Relaxed structures: Pnma PtSi(011) on I4/mmm Bi2O2Se(112)

1 cell of PtSi(011) on 1 of Bi2O2Se(112), with [100] along [1-10]; the film is strained by −2.1% and −3.5% in the plane and +3.2% along its normal. The learned potential PET-MAD placed the film on the substrate, for up to three pairs of terminations. DFT then relaxed up to 6 Å on each side of the interface, with the rest of the substrate held and the rest of the film rigid, and the same atoms of each slab alone.

The interface (18 Bi, 18 O, 16 Pt, 9 Se and 16 Si atoms), relaxed in r2SCAN+rVV10:
77
Lattice="5.4935 0 0 0 6.7008 0 0 0 48" pbc="T T F"
Bi 2.745 0.804 7.053
Se 5.486 2.231 7.413
O 1.435 5.794 7.391
O 4.054 5.794 7.39
Bi 2.744 4.15 8.025
Bi 5.492 6.309 8.976
Se 2.746 1.183 9.778
O 1.396 4.517 9.795
O 4.093 4.517 9.793
Bi 0.001 2.854 10.479
Bi 2.747 5.119 11.575
Se 0 0.055 12.31
O 1.373 3.405 12.31
O 4.12 3.405 12.31
Bi 2.747 1.692 13.046
Bi 0 3.993 14.08
O 1.373 2.279 14.816
O 4.12 2.279 14.816
Se 2.747 5.63 14.816
Bi 0 0.566 15.551
Bi 2.747 2.867 16.585
O 1.373 1.153 17.321
O 4.12 1.153 17.321
Se 0 4.504 17.321
Bi 2.747 6.141 18.057
Bi 0 1.741 19.091
O 1.373 0.027 19.826
O 4.12 0.027 19.826
Se 2.747 3.378 19.826
Bi 0 5.015 20.562
Bi 2.747 0.615 21.596
Se 0 2.252 22.332
O 1.373 5.602 22.332
O 4.12 5.602 22.332
Bi 2.696 3.893 23.111
Bi 5.433 6.23 24.029
Se 2.868 1.075 24.729
O 4.129 4.524 24.798
O 1.404 4.428 24.958
Bi 5.336 2.803 25.535
Bi 2.71 5.057 26.691
O 3.942 3.343 27.113
Se 5.38 6.662 27.238
O 1.329 3.404 27.917
Bi 3.017 1.634 28.135
Si 0.098 0.094 29.546
Si 0.809 3.529 29.487
Pt 4.567 2.107 30.379
Pt 1.851 5.483 30.513
Pt 4.625 4.925 30.727
Pt 1.79 1.597 30.794
Si 3.611 0.197 31.628
Si 2.821 3.568 31.615
Si 0.045 1.837 32.63
Si 0.806 5.176 32.65
Pt 1.812 0.465 33.523
Pt 4.544 3.825 33.533
Pt 1.81 3.284 33.945
Pt 4.551 6.634 33.942
Si 3.581 1.929 34.84
Si 2.783 5.277 34.84
Si 0.863 0.248 35.783
Si 0.027 3.597 35.777
Pt 1.814 2.256 36.7
Pt 4.565 5.6 36.69
Pt 4.576 1.72 37.092
Pt 1.804 5.075 37.102
Si 2.816 0.357 37.992
Si 3.566 3.705 37.99
Si 0.83 2.009 39.017
Si 0.056 5.36 39.014
Pt 4.518 0.634 39.842
Pt 1.854 3.984 39.854
Pt 1.801 0.068 40.134
Pt 4.573 3.421 40.133
Si 2.735 2.078 41.002
Si 3.646 5.432 41.004

The strained slab of Pnma PtSi(011) alone (16 Pt and 16 Si atoms), relaxed in r2SCAN+rVV10:
32
Lattice="5.4935 0 0 0 6.7008 0 0 0 25.6" pbc="T T F"
Si 0.012 0.18 7.033
Si 0.868 3.528 7.033
Pt 4.563 2.182 8.016
Pt 1.808 5.53 8.02
Pt 1.77 1.587 8.246
Pt 4.601 4.939 8.241
Si 3.582 0.222 9.052
Si 2.791 3.571 9.054
Si 0.1 1.862 10.112
Si 0.778 5.213 10.114
Pt 4.553 3.827 11.05
Pt 1.816 0.479 11.058
Pt 1.816 3.3 11.396
Pt 4.553 6.648 11.388
Si 3.579 1.933 12.309
Si 2.792 5.285 12.313
Si 0.858 0.257 13.265
Si 0.021 3.606 13.258
Pt 1.808 2.265 14.182
Pt 4.56 5.609 14.171
Pt 4.571 1.729 14.573
Pt 1.799 5.084 14.583
Si 2.81 0.366 15.474
Si 3.561 3.714 15.472
Si 0.824 2.018 16.498
Si 0.05 5.369 16.496
Pt 4.513 0.643 17.324
Pt 1.849 3.993 17.336
Pt 1.796 0.077 17.616
Pt 4.568 3.43 17.614
Si 2.73 2.087 18.484
Si 3.641 5.441 18.485
